Relaxed crystal structures

V3F8 (R-3), relaxed in r2SCAN+U:
{"group": "R-3", "cell": {"a": 7.383, "c": 8.418}, "sites": [["V", "9d", 0.5, 0, 0.5], ["F", "6c", 0, 0, 0.1631], ["F", "18f", 0.0297, 0.2994, 0.6286]]}

VF2 (P-31m), relaxed in r2SCAN+U:
{"group": "P-31m", "cell": {"a": 5.255, "c": 4.579}, "sites": [["V", "1a", 0, 0, 0], ["V", "2d", "1/3", "2/3", 0.5], ["F", "6k", 0.332, 0, 0.2554]]}

V5F12 (P312), relaxed in r2SCAN+U:
{"group": "P312", "cell": {"a": 5.082, "c": 9.14}, "sites": [["V", "1a", 0, 0, 0], ["V", "1b", 0, 0, 0.5], ["V", "1c", "1/3", "2/3", 0], ["V", "2i", "2/3", "1/3", 0.2652], ["F", "6l", 0.3223, 0.0168, 0.624], ["F", "6l", 0.3459, 0.0097, 0.1252]]}

V5F12 (P3), relaxed in r2SCAN+U:
{"group": "P3", "cell": {"a": 5.143, "c": 9.338}, "sites": [["V", "1b", "1/3", "2/3", 0.9946], ["V", "1c", "2/3", "1/3", 0.0169], ["V", "1a", 0, 0, 0.2614], ["V", "1b", "1/3", "2/3", 0.4898], ["V", "1c", "2/3", "1/3", 0.7167], ["F", "3d", 0.3139, 0.9936, 0.1231], ["F", "3d", 0.3083, 0.3428, 0.3708], ["F", "3d", 0.3592, 0.9905, 0.6105], ["F", "3d", 0.3765, 0.3527, 0.8731]]}

V5F12 (P2), relaxed in r2SCAN+U:
{"group": "P2", "cell": {"a": 5.067, "b": 8.75, "c": 4.663, "beta": 89.74}, "sites": [["V", "1a", 0, 0, 0], ["V", "1a", 0, 0.3489, 0], ["V", "1c", 0.5, 0.8171, 0], ["V", "1b", 0, 0.6592, 0.5], ["V", "1d", 0.5, 0.1728, 0.5], ["F", "2e", 0.1649, 0.1748, 0.2395], ["F", "2e", 0.1616, 0.8265, 0.2484], ["F", "2e", 0.6578, 0.9966, 0.244], ["F", "2e", 0.69, 0.6785, 0.2687], ["F", "2e", 0.6946, 0.3184, 0.2395], ["F", "2e", 0.152, 0.5039, 0.248]]}
